Relaxed structures from a DFT study of an O vacancy in amorphous In-Ga-Zn oxide (In:Ga:Zn = 2:1:1)

They can include metastable forms and reference structures, such as a clean host or a free molecule. Learned potentials proposed many of the starting structures, and made any amorphous part.

A periodic cell (Ga18In36O98Zn18, charge +2), relaxed in r2SCAN:
170
Lattice="13.1053 0 0 0 13.1053 0 0 0 13.1053" pbc="T T T"
O 5.336 3.603 0.018
O 4.797 11.475 0.108
O 2.278 2.068 0.213
O 8.798 4.146 0.289
O 2.43 5.589 0.319
O 6.543 0.616 0.431
O 10.432 6.558 0.379
In 2.746 10.994 0.423
O 12.345 1.041 0.513
Zn 12.033 11.829 0.455
Ga 1.061 0.7 0.636
In 11.003 4.5 0.551
In 8.485 12.816 0.558
In 7.201 2.728 0.704
In 4.559 5.455 0.824
Ga 8.921 9.654 0.77
In 8.047 6.182 0.884
O 7.696 8.298 1.062
O 1.801 9.212 1.22
In 1.009 6.839 1.301
O 10.331 12.341 1.435
O 12.725 5.291 1.63
O 4.746 8.603 1.577
O 8.763 1.403 1.802
In 10.838 1.284 1.989
O 6.248 5.842 1.965
In 5.364 12.334 1.996
O 12.608 11.181 2.123
In 2.844 2.401 2.218
O 12.573 8.057 2.237
Ga 0.36 9.639 2.311
O 1.552 0.483 2.443
O 10.965 3.378 2.415
O 9.761 9.596 2.448
O 6.9 10.869 2.384
O 3.466 11.233 2.444
O 4.452 1.165 2.517
O 3.975 4.148 2.532
In 10.579 7.648 2.557
O 7.347 3.315 2.725
O 9.188 6.074 2.85
In 6.465 8.833 2.766
In 3.196 9.061 2.928
O 1.099 2.964 3.221
O 2.216 7.063 3.155
In 10.81 11.325 3.245
Zn 7.794 1.501 3.486
In 12.762 4.388 3.479
In 9.295 4.031 3.559
O 6.534 0.12 3.696
In 5.96 4.518 3.711
Zn 3.092 5.321 3.702
Zn 2.329 12.158 3.703
O 11.555 0.612 3.829
O 1.383 9.903 3.896
Zn 7.562 11.568 4.104
In 0.389 1.246 4.194
Ga 5.048 1.105 4.279
O 4.709 9.161 4.325
O 6.82 7.705 4.449
O 9.346 11.992 4.534
O 4.662 5.793 4.725
O 10.234 7.929 4.723
O 9.051 2.182 4.821
O 11.271 4.951 4.859
O 1.488 5.129 4.937
O 3.98 12.823 4.891
O 7.815 4.747 4.985
In 8.482 6.748 5.04
Ga 1.646 7.009 4.998
O 5.679 2.646 5.078
O 11.831 10.678 5.092
Zn 10.091 0.534 5.228
O 1.124 12.713 5.239
Ga 5.008 7.534 5.296
O 0.013 7.755 5.252
Ga 0.21 9.605 5.29
Zn 4.692 10.88 5.452
O 6.585 10.805 5.575
O 0.122 2.803 5.755
Zn 10.351 9.613 5.781
O 3 7.788 5.897
O 2.95 2.319 6.18
Ga 1.749 3.67 6.152
In 11.44 6.847 6.208
In 7.906 3.162 6.409
In 11.652 3.784 6.628
In 2.82 13.082 6.672
O 3.343 10.983 6.766
Zn 4.811 2.411 6.924
O 9.455 6.402 6.91
In 12.805 12.124 6.887
O 10.952 0.159 6.96
O 5.588 7.333 7.01
O 0.656 10.163 6.988
Ga 7.46 10.763 7.123
O 9.234 10.204 7.18
O 9.814 3.248 7.341
O 11.235 8.592 7.371
In 2.523 9.163 7.397
O 6.743 2.035 7.691
O 12.271 5.513 7.65
O 1.947 4.684 7.793
O 1.045 0.317 7.862
Zn 5.644 5.66 7.863
O 7.893 12.395 7.868
O 4.443 0.587 7.958
O 7.356 4.685 8.017
Zn 10.554 1.712 8.181
O 1.027 7.747 8.216
O 4.775 3.918 8.339
Zn 6.333 0.245 8.369
In 9.933 11.987 8.449
Ga 8.849 5.65 8.471
Ga 0.768 5.991 8.522
Zn 5.434 8.505 8.511
O 6.836 9.774 8.53
O 12.26 2.76 8.62
In 9.586 8.712 8.754
In 12.666 9.196 8.789
O 12.02 11.338 8.79
Ga 0.608 1.66 9.032
Ga 3.076 3.86 9.032
O 3.71 9.174 9.087
Zn 6.551 3.264 9.205
O 8.254 7.251 9.301
O 2.273 2.298 9.507
Zn 3.353 0.576 9.592
O 9.985 0.745 9.703
O 5.519 6.694 9.677
O 9.783 4.912 9.88
O 9.27 10.541 9.911
In 11.704 4.275 10.019
O 11.214 8.217 10.086
O 2.441 12.031 10.057
O 0.372 5.27 10.206
Ga 3.577 10.608 10.194
In 7.207 10.757 10.36
O 0.701 9.776 10.494
O 5.196 11.383 10.453
O 7.187 12.996 10.481
O 0.026 0.867 10.574
O 2.456 7.052 10.612
In 0.384 11.884 10.606
Ga 8.454 1.198 10.689
O 7.614 2.839 10.729
Ga 7.039 7.22 10.716
O 3.406 4.562 10.767
Ga 4.12 6.361 10.819
O 4.485 1.335 10.974
O 6.629 8.931 11.302
Zn 8.604 4.418 11.4
Ga 1.676 8.514 11.383
Zn 10.171 10.792 11.565
In 11.384 1.164 11.653
Zn 1.546 5.611 11.693
O 11.633 12.015 11.724
In 5.525 12.934 11.846
O 11.411 3.383 11.893
O 7.672 6.046 11.905
O 3.184 9.619 11.867
In 3.731 2.863 12.044
In 11.423 7.779 12.078
O 9.376 1.05 12.278
O 4.883 6.865 12.386
O 0.409 7.501 12.401
In 5.166 8.959 12.74
O 8.331 11.001 12.665
O 1.207 12.184 12.844
O 10.503 9.422 12.877

A periodic cell (Ga18In36O98Zn18, charge +2), relaxed in HSE06:
170
Lattice="13.1053 0 0 0 13.1053 0 0 0 13.1053" pbc="T T T"
O 5.343 3.6 0.008
O 4.806 11.465 0.094
O 2.295 2.076 0.202
O 8.775 4.141 0.272
O 2.447 5.605 0.312
O 10.457 6.53 0.344
In 2.76 10.991 0.413
In 8.514 12.861 0.446
O 6.535 0.623 0.501
O 12.376 1.055 0.535
In 11.013 4.503 0.537
Zn 12.013 11.823 0.472
Ga 1.083 0.701 0.638
In 7.191 2.724 0.729
In 4.571 5.446 0.813
Ga 9.022 9.619 0.844
In 8.065 6.172 0.867
O 7.787 8.268 1.135
O 1.814 9.228 1.214
In 1.021 6.826 1.3
O 10.338 12.377 1.446
O 12.741 5.283 1.628
O 4.767 8.616 1.567
O 8.765 1.409 1.772
O 6.263 5.824 1.944
In 10.832 1.294 1.977
In 5.377 12.32 1.989
O 12.601 11.164 2.133
In 2.825 2.425 2.205
O 12.586 8.038 2.231
Ga 0.363 9.627 2.298
O 1.537 0.515 2.447
O 10.948 3.391 2.39
O 3.461 11.235 2.424
O 4.397 1.143 2.471
O 3.955 4.164 2.509
O 9.836 9.581 2.513
O 6.819 10.836 2.5
In 10.609 7.632 2.611
O 7.34 3.31 2.725
O 9.216 6.069 2.848
In 6.475 8.799 2.759
In 3.209 9.079 2.914
O 2.215 7.09 3.147
O 1.098 2.984 3.237
In 10.806 11.351 3.249
Zn 7.804 1.476 3.456
In 9.27 4.024 3.515
In 12.744 4.389 3.467
O 6.499 0.147 3.69
In 5.937 4.507 3.685
Zn 3.084 5.342 3.692
Zn 2.323 12.198 3.663
O 11.556 0.665 3.823
O 1.374 9.884 3.885
Ga 4.998 1.117 4.218
In 0.383 1.274 4.2
Zn 7.52 11.594 4.158
O 4.698 9.167 4.341
O 6.842 7.759 4.493
O 9.324 12.038 4.498
O 4.673 5.826 4.667
O 9.045 2.197 4.793
O 10.213 7.921 4.758
O 11.291 4.968 4.852
O 1.488 5.163 4.929
O 3.933 12.846 4.863
O 5.565 2.683 4.989
O 7.803 4.745 4.954
In 8.476 6.729 5.034
Ga 1.625 7.042 4.978
O 11.804 10.682 5.096
Zn 10.107 0.553 5.216
O 1.076 12.722 5.222
Ga 4.996 7.538 5.298
O 13.096 7.775 5.262
Ga 0.194 9.624 5.272
Zn 4.644 10.894 5.434
O 6.527 11.03 5.723
O 0.091 2.834 5.751
Zn 10.341 9.615 5.814
O 2.97 7.806 5.901
O 2.881 2.345 6.137
Ga 1.71 3.709 6.139
In 11.426 6.858 6.22
In 7.961 3.199 6.383
In 11.64 3.817 6.622
In 2.751 13.098 6.624
O 3.29 11.009 6.75
Zn 4.742 2.493 6.819
O 9.457 6.323 6.889
In 12.775 12.114 6.896
O 10.905 0.115 6.975
O 5.536 7.291 7.012
O 0.62 10.162 6.979
O 9.235 10.284 7.205
Ga 7.431 10.684 7.203
O 9.84 3.206 7.316
O 11.18 8.584 7.408
In 2.492 9.188 7.384
O 6.739 2.008 7.53
O 12.281 5.529 7.632
O 1.002 0.33 7.83
O 1.944 4.692 7.798
O 4.363 0.638 7.862
Zn 5.671 5.635 7.884
Zn 6.203 0.197 7.955
O 7.375 4.649 8.015
Zn 10.591 1.692 8.191
O 1.016 7.766 8.236
O 4.77 3.889 8.312
O 7.684 12.215 8.26
Ga 8.865 5.624 8.479
Ga 0.766 6.005 8.517
Zn 5.382 8.448 8.524
O 6.9 9.581 8.544
In 9.938 11.959 8.51
O 12.262 2.765 8.64
In 9.583 8.713 8.813
In 12.65 9.192 8.802
O 12.022 11.322 8.797
Ga 0.612 1.656 9.025
Ga 3.075 3.852 9.023
Zn 6.562 3.162 9.118
O 3.699 9.224 9.054
O 8.301 7.213 9.325
O 2.279 2.288 9.488
Zn 3.387 0.576 9.581
O 9.943 0.693 9.661
O 5.535 6.682 9.694
O 9.785 4.845 9.872
In 11.718 4.274 10.039
O 9.287 10.504 9.953
O 2.433 12.044 10.043
O 11.23 8.205 10.11
O 0.364 5.292 10.197
Ga 3.602 10.652 10.17
In 7.194 10.81 10.248
O 5.207 11.493 10.351
O 0.707 9.775 10.493
O 0.032 0.849 10.557
O 2.492 7.054 10.607
In 0.389 11.872 10.625
Ga 8.498 1.16 10.729
O 7.612 2.767 10.659
Ga 7.056 7.255 10.718
O 3.429 4.538 10.758
Ga 4.139 6.332 10.834
O 4.524 1.319 10.973
O 7.452 12.804 11.038
O 6.62 8.974 11.29
Zn 8.548 4.392 11.38
Ga 1.707 8.521 11.358
Zn 10.154 10.776 11.634
In 11.464 1.187 11.696
Zn 1.546 5.639 11.688
O 11.643 12.017 11.734
O 3.211 9.64 11.839
O 11.499 3.404 11.912
O 7.669 6.057 11.896
In 5.551 12.932 11.882
In 3.759 2.842 12.037
In 11.468 7.774 12.094
O 9.491 1.165 12.293
O 4.885 6.867 12.394
O 0.451 7.503 12.396
In 5.161 8.958 12.725
O 8.438 10.952 12.824
O 1.243 12.195 12.846
O 10.6 9.405 12.929

A periodic cell (Ga18In36O98Zn18, charge +2), relaxed in r2SCAN:
170
Lattice="13.1053 0 0 0 13.1053 0 0 0 13.1053" pbc="T T T"
O 4.586 3.665 0.013
O 2.122 2.024 0.195
O 10.474 6.672 0.196
O 4.671 11.928 0.162
O 9.097 4.225 0.326
O 1.828 5.363 0.396
Zn 11.889 11.632 0.414
In 8.51 12.957 0.379
O 12.333 0.786 0.542
In 11.168 4.58 0.468
In 2.949 10.913 0.482
O 6.557 0.61 0.621
Ga 1.089 0.564 0.689
In 8.329 6.16 0.701
Ga 9.38 10.1 0.814
In 3.849 5.459 0.911
In 5.836 2.465 1.125
O 6.699 7.23 1.286
O 1.836 9.332 1.333
In 0.946 7.071 1.368
O 10.044 11.797 1.465
O 4.997 9.301 1.582
O 8.945 1.376 1.942
In 10.996 1.476 1.921
O 12.372 5.752 1.886
O 9.117 8.781 2.031
In 5.474 12.103 2.059
In 2.614 2.585 2.225
O 12.579 11.348 2.177
O 4.42 1.466 2.32
O 6.87 3.775 2.3
O 10.915 3.49 2.38
O 2.822 7.046 2.437
O 12.588 8.316 2.354
Ga 0.435 9.863 2.405
O 1.585 0.402 2.455
In 10.732 7.409 2.513
O 3.533 11.247 2.567
O 0.561 2.929 2.687
O 3.841 4.348 2.685
In 6.914 8.806 2.691
O 9.2 5.919 2.776
O 7.054 10.867 2.765
In 8.872 3.744 2.917
In 3.37 9.077 2.954
Zn 8.04 0.864 3.538
In 12.592 4.432 3.497
In 10.938 11.688 3.456
O 6.288 0.178 3.712
Zn 2.265 12.089 3.737
O 11.578 0.644 3.777
Zn 3.062 5.794 3.868
In 5.739 4.382 3.955
O 1.462 9.928 3.985
In 0.507 1.275 4.086
Ga 4.665 1.211 4.159
O 2.653 2.161 4.38
O 9.207 12.385 4.44
O 7.035 7.846 4.531
O 4.756 9.235 4.509
Zn 7.405 11.629 4.477
O 8.938 2.236 4.627
O 4.777 6.01 4.718
O 10.318 7.857 4.652
O 7.717 4.658 4.791
In 8.604 6.564 4.88
O 3.866 12.795 4.872
O 11.815 10.526 5.048
O 5.382 2.655 5.067
O 11.513 5.081 5.074
O 1.703 5.17 5.088
Zn 10.183 0.874 5.263
Ga 0.281 9.428 5.318
O 1.036 12.706 5.262
Ga 5.261 7.661 5.39
Zn 4.636 10.95 5.424
O 0.244 7.577 5.532
O 0.196 2.807 5.569
Ga 1.998 3.385 5.59
Zn 10.31 9.495 5.772
O 6.408 11.467 6.115
O 3.096 7.78 6.167
In 8.116 3.274 6.327
In 11.489 6.839 6.294
Ga 1.723 6.611 6.354
In 11.971 3.861 6.729
In 2.762 12.983 6.684
O 9.494 6.253 6.821
In 12.782 12.165 6.844
O 10.963 0.254 6.906
Zn 4.837 2.555 6.949
O 0.68 10.227 6.949
O 3.434 11.034 6.904
O 2.859 2.939 7.094
O 5.832 7.373 7.093
O 9.164 10.319 7.066
O 10.049 3.194 7.167
O 6.838 2.061 7.437
O 11.102 8.578 7.431
Zn 6.322 0.199 7.509
In 2.582 9.289 7.52
Ga 7.412 10.788 7.469
O 4.444 0.674 7.735
O 1.083 0.312 7.889
O 12.299 5.573 7.936
Zn 5.766 5.676 7.91
O 7.467 4.64 7.969
O 2.037 5.43 7.962
Zn 10.677 1.775 8.22
O 0.958 7.901 8.167
O 7.824 12.419 8.272
O 4.902 4.005 8.436
Ga 8.977 5.568 8.444
In 9.905 12.09 8.415
Zn 5.519 8.496 8.612
O 11.88 11.374 8.624
O 12.439 2.779 8.663
Ga 3.033 3.965 8.7
In 9.424 8.831 8.74
In 12.627 9.378 8.687
O 7.102 9.584 8.793
Ga 0.749 6.291 8.972
Ga 0.787 1.666 9.071
Zn 6.64 3.153 9.101
O 3.85 9.233 9.161
O 8.431 7.136 9.337
Zn 3.644 0.655 9.503
O 10.132 0.781 9.723
O 2.383 2.401 9.654
O 5.493 6.697 9.756
O 9.756 4.714 9.881
O 9.322 10.631 9.936
In 11.725 4.295 10.011
O 2.756 12.119 10.076
O 11.192 8.674 10.195
O 0.792 9.906 10.349
Ga 3.847 10.647 10.322
O 13.043 5.77 10.54
O 2.294 7.116 10.504
O 5.475 11.42 10.522
O 0.283 0.902 10.649
O 7.683 2.718 10.617
O 3.131 4.661 10.602
Ga 7.138 7.065 10.645
Ga 3.971 6.329 10.726
Ga 8.641 1.188 10.774
In 7.41 10.692 10.815
In 0.784 11.968 10.825
O 4.643 1.491 10.932
Zn 10.857 10.543 11.048
Ga 1.748 8.675 11.336
O 7.619 12.873 11.263
O 6.795 8.698 11.44
Zn 8.586 4.2 11.492
In 11.598 1.153 11.631
O 11.876 12.021 11.643
In 3.248 2.811 11.719
Zn 1.413 5.702 11.73
O 11.724 3.384 11.909
O 7.553 5.821 11.857
O 3.253 9.656 11.865
In 5.606 13.072 11.857
In 11.577 7.898 12.07
O 9.671 1.199 12.359
O 4.362 6.74 12.482
O 0.506 7.808 12.482
O 10.899 9.723 12.895
O 8.066 10.886 12.921
O 1.361 12.085 12.896
In 5.518 8.363 13.001

A periodic cell (Ga18In36O98Zn18, charge +2), relaxed in HSE06:
170
Lattice="13.1053 0 0 0 13.1053 0 0 0 13.1053" pbc="T T T"
O 4.596 3.652 0.001
O 2.117 2.056 0.22
O 10.478 6.693 0.203
O 4.67 11.928 0.198
O 9.11 4.236 0.302
O 1.829 5.383 0.35
Zn 11.879 11.643 0.431
In 8.509 12.99 0.369
In 11.165 4.583 0.465
In 2.933 10.932 0.487
O 6.558 0.624 0.613
O 12.329 0.811 0.558
Ga 1.083 0.598 0.712
In 8.372 6.157 0.669
Ga 9.375 10.147 0.841
In 3.823 5.423 0.884
In 5.811 2.452 1.134
In 0.939 7.057 1.332
O 6.801 7.252 1.291
O 1.833 9.343 1.33
O 10.046 11.835 1.481
O 5.035 9.258 1.599
O 12.385 5.722 1.844
O 8.958 1.382 1.927
In 10.998 1.471 1.947
O 9.153 8.839 2.072
In 5.486 12.04 2.071
O 12.567 11.309 2.184
O 4.404 1.478 2.332
In 2.604 2.575 2.262
O 6.867 3.733 2.313
O 12.589 8.281 2.333
O 10.899 3.484 2.365
O 2.796 7.043 2.417
Ga 0.43 9.831 2.415
O 1.57 0.402 2.474
In 10.719 7.429 2.517
O 3.537 11.219 2.569
O 0.556 2.917 2.726
O 3.842 4.338 2.66
In 6.951 8.794 2.712
O 9.222 5.912 2.771
O 7.053 10.84 2.789
In 8.864 3.741 2.912
In 3.376 9.058 2.926
Zn 8.047 0.856 3.518
In 12.568 4.429 3.454
In 10.951 11.687 3.465
O 6.289 0.158 3.684
Zn 2.269 12.083 3.735
O 11.588 0.639 3.782
Zn 3.083 5.787 3.832
In 5.738 4.356 3.952
O 1.451 9.899 3.986
In 0.511 1.269 4.12
Ga 4.675 1.182 4.152
O 2.631 2.147 4.399
O 9.214 12.386 4.427
O 7.056 7.83 4.535
O 4.734 9.195 4.5
Zn 7.414 11.629 4.489
O 8.928 2.236 4.61
O 4.797 6.003 4.686
O 10.315 7.838 4.653
O 7.715 4.648 4.779
In 8.613 6.542 4.866
O 3.866 12.781 4.874
O 11.801 10.482 5.019
O 5.357 2.642 5.051
O 11.556 5.08 5.054
O 1.733 5.152 5.06
Zn 10.181 0.874 5.259
Ga 0.282 9.428 5.333
O 1.028 12.693 5.279
Ga 5.281 7.644 5.376
Zn 4.625 10.905 5.436
O 0.201 2.78 5.615
Ga 1.988 3.376 5.6
O 0.257 7.578 5.597
Zn 10.316 9.481 5.796
O 6.4 11.425 6.111
O 3.085 7.772 6.203
In 8.132 3.28 6.314
Ga 1.754 6.569 6.311
In 11.483 6.84 6.272
In 11.954 3.857 6.706
In 2.765 12.949 6.682
O 9.509 6.202 6.782
O 10.972 0.23 6.895
Zn 4.822 2.567 6.942
O 3.383 10.998 6.875
In 12.799 12.174 6.881
O 0.651 10.225 6.965
O 2.867 2.985 7.103
O 10.063 3.14 7.116
O 5.815 7.383 7.088
O 9.153 10.307 7.082
O 6.83 2.082 7.403
Zn 6.317 0.22 7.498
O 11.085 8.554 7.455
In 2.544 9.264 7.544
Ga 7.406 10.786 7.477
O 4.43 0.67 7.727
O 1.1 0.333 7.886
O 2.015 5.451 7.94
O 12.271 5.572 7.88
Zn 5.787 5.693 7.923
O 7.488 4.651 7.952
Zn 10.713 1.752 8.206
O 7.824 12.431 8.231
O 0.936 7.952 8.298
O 4.906 4.025 8.433
Ga 8.992 5.587 8.428
In 9.889 12.094 8.4
Zn 5.504 8.51 8.607
O 11.847 11.369 8.613
O 12.436 2.789 8.665
Ga 3.039 3.997 8.707
In 12.596 9.393 8.716
In 9.426 8.861 8.765
O 7.085 9.605 8.813
Ga 0.663 6.272 8.886
Ga 0.79 1.681 9.072
Zn 6.655 3.169 9.07
O 3.842 9.27 9.149
O 8.439 7.156 9.306
Zn 3.634 0.668 9.502
O 10.112 0.77 9.695
O 2.372 2.434 9.662
O 5.515 6.723 9.768
O 9.78 4.727 9.852
O 9.303 10.658 9.942
In 11.722 4.263 10.034
O 2.742 12.127 10.066
O 11.161 8.698 10.224
Ga 3.83 10.659 10.332
O 0.735 9.942 10.396
O 13.079 5.708 10.479
O 0.259 0.904 10.633
O 7.699 2.718 10.581
O 3.166 4.675 10.604
Ga 7.164 7.091 10.631
O 2.36 7.154 10.582
O 5.462 11.407 10.573
Ga 8.632 1.177 10.747
Ga 4.009 6.345 10.76
In 7.4 10.704 10.834
In 0.799 11.989 10.862
O 4.6 1.458 10.972
Zn 10.846 10.585 11.051
O 7.591 12.884 11.247
Ga 1.721 8.699 11.335
Zn 8.584 4.203 11.463
O 6.831 8.704 11.467
In 11.598 1.147 11.647
In 3.245 2.816 11.726
Zn 1.444 5.717 11.668
O 11.885 12.044 11.661
O 7.597 5.847 11.832
O 11.71 3.378 11.921
O 3.198 9.71 11.866
In 5.595 13.064 11.884
In 11.553 7.954 12.103
O 9.665 1.187 12.322
O 4.453 6.704 12.515
O 0.471 7.812 12.468
O 10.875 9.763 12.903
O 8.072 10.929 12.935
O 1.377 12.132 12.912
In 5.589 8.325 13.036

A periodic cell (Ga18In36O98Zn18, charge +2), relaxed in r2SCAN:
170
Lattice="13.1053 0 0 0 13.1053 0 0 0 13.1053" pbc="T T T"
O 4.575 3.639 0.008
O 2.111 1.998 0.19
O 10.463 6.646 0.191
O 4.66 11.902 0.157
O 9.086 4.2 0.321
O 1.817 5.338 0.391
Zn 11.878 11.606 0.409
In 8.499 12.931 0.374
O 12.323 0.76 0.537
In 11.157 4.555 0.463
In 2.938 10.887 0.477
O 6.546 0.584 0.617
Ga 1.078 0.539 0.684
In 8.318 6.134 0.696
Ga 9.369 10.075 0.809
In 3.838 5.433 0.907
In 5.825 2.439 1.12
O 6.688 7.204 1.281
O 1.825 9.306 1.328
In 0.935 7.045 1.363
O 10.033 11.771 1.46
O 4.986 9.276 1.577
O 8.934 1.35 1.937
In 10.985 1.451 1.916
O 12.361 5.726 1.881
O 9.106 8.755 2.026
In 5.463 12.077 2.054
In 2.603 2.559 2.22
O 12.569 11.322 2.172
O 4.409 1.44 2.315
O 6.86 3.749 2.296
O 12.577 8.291 2.349
O 10.905 3.465 2.375
O 2.811 7.02 2.432
Ga 0.424 9.837 2.4
O 1.575 0.376 2.45
In 10.721 7.383 2.509
O 3.523 11.221 2.562
O 0.55 2.903 2.682
O 3.83 4.322 2.681
In 6.903 8.78 2.687
O 9.19 5.893 2.771
O 7.043 10.841 2.76
In 8.861 3.718 2.913
In 3.359 9.051 2.949
Zn 8.03 0.838 3.533
In 12.581 4.406 3.492
In 10.928 11.662 3.451
O 6.277 0.152 3.707
Zn 2.254 12.063 3.732
O 11.567 0.619 3.772
In 5.728 4.356 3.95
Zn 3.051 5.768 3.863
O 1.451 9.903 3.98
In 0.496 1.249 4.081
Ga 4.654 1.185 4.154
O 2.642 2.135 4.375
O 9.197 12.359 4.435
O 7.025 7.82 4.526
O 4.745 9.209 4.504
Zn 7.394 11.603 4.472
O 8.927 2.21 4.622
O 10.307 7.831 4.647
O 4.766 5.984 4.713
O 7.706 4.632 4.786
In 8.594 6.538 4.875
O 3.856 12.77 4.867
O 11.804 10.5 5.043
O 5.372 2.629 5.062
O 1.692 5.145 5.083
O 11.502 5.056 5.069
Zn 10.172 0.849 5.258
Ga 0.271 9.402 5.313
O 1.025 12.68 5.257
Ga 5.25 7.635 5.385
Zn 4.625 10.925 5.419
O 0.233 7.551 5.527
O 0.185 2.781 5.564
Ga 1.988 3.359 5.585
Zn 10.299 9.469 5.768
O 6.397 11.441 6.111
O 3.086 7.754 6.162
In 8.105 3.248 6.322
Ga 1.712 6.585 6.35
In 11.478 6.813 6.289
In 11.96 3.835 6.724
In 2.751 12.957 6.679
O 9.483 6.227 6.816
In 12.771 12.139 6.839
O 10.952 0.228 6.901
Zn 4.826 2.529 6.944
O 0.669 10.201 6.945
O 3.423 11.009 6.899
O 2.848 2.914 7.089
O 5.822 7.348 7.088
O 9.153 10.293 7.061
O 10.039 3.168 7.162
O 6.827 2.035 7.432
O 11.092 8.552 7.426
Zn 6.311 0.173 7.504
In 2.571 9.264 7.515
Ga 7.402 10.762 7.464
O 4.433 0.648 7.73
O 1.072 0.286 7.884
O 12.288 5.547 7.931
Zn 5.755 5.65 7.905
O 7.456 4.614 7.964
O 2.026 5.404 7.957
Zn 10.666 1.749 8.215
O 0.948 7.875 8.162
O 7.814 12.393 8.267
O 4.891 3.979 8.431
Ga 8.966 5.543 8.44
In 9.894 12.064 8.41
Zn 5.509 8.47 8.607
O 11.869 11.348 8.619
O 12.428 2.753 8.658
Ga 3.022 3.939 8.695
In 9.413 8.805 8.735
In 12.616 9.352 8.682
O 7.092 9.558 8.789
Ga 0.738 6.265 8.967
Ga 0.776 1.641 9.066
Zn 6.629 3.128 9.096
O 3.839 9.207 9.156
O 8.42 7.11 9.332
Zn 3.633 0.63 9.498
O 2.372 2.376 9.649
O 10.121 0.755 9.718
O 5.483 6.671 9.751
O 9.746 4.688 9.876
O 9.312 10.606 9.931
In 11.714 4.269 10.006
O 2.745 12.093 10.071
O 11.181 8.648 10.191
O 0.781 9.88 10.344
Ga 3.836 10.622 10.317
O 13.032 5.744 10.535
O 2.283 7.09 10.499
O 5.464 11.394 10.517
O 0.272 0.876 10.644
O 7.672 2.692 10.612
O 3.12 4.635 10.597
Ga 7.127 7.039 10.64
Ga 3.96 6.303 10.721
Ga 8.63 1.163 10.769
In 7.399 10.666 10.81
In 0.774 11.942 10.82
O 4.632 1.465 10.927
Zn 10.847 10.517 11.043
Ga 1.737 8.65 11.331
O 7.609 12.847 11.258
O 6.784 8.672 11.435
Zn 8.575 4.175 11.487
In 11.588 1.127 11.626
O 11.865 11.995 11.638
In 3.238 2.785 11.714
Zn 1.402 5.676 11.725
O 11.713 3.358 11.904
O 7.543 5.795 11.852
O 3.242 9.63 11.86
In 5.595 13.047 11.852
In 11.566 7.872 12.066
O 9.66 1.173 12.354
O 4.351 6.714 12.477
O 0.495 7.782 12.477
O 10.888 9.697 12.89
O 8.055 10.861 12.916
O 1.351 12.059 12.891
In 5.507 8.337 12.996
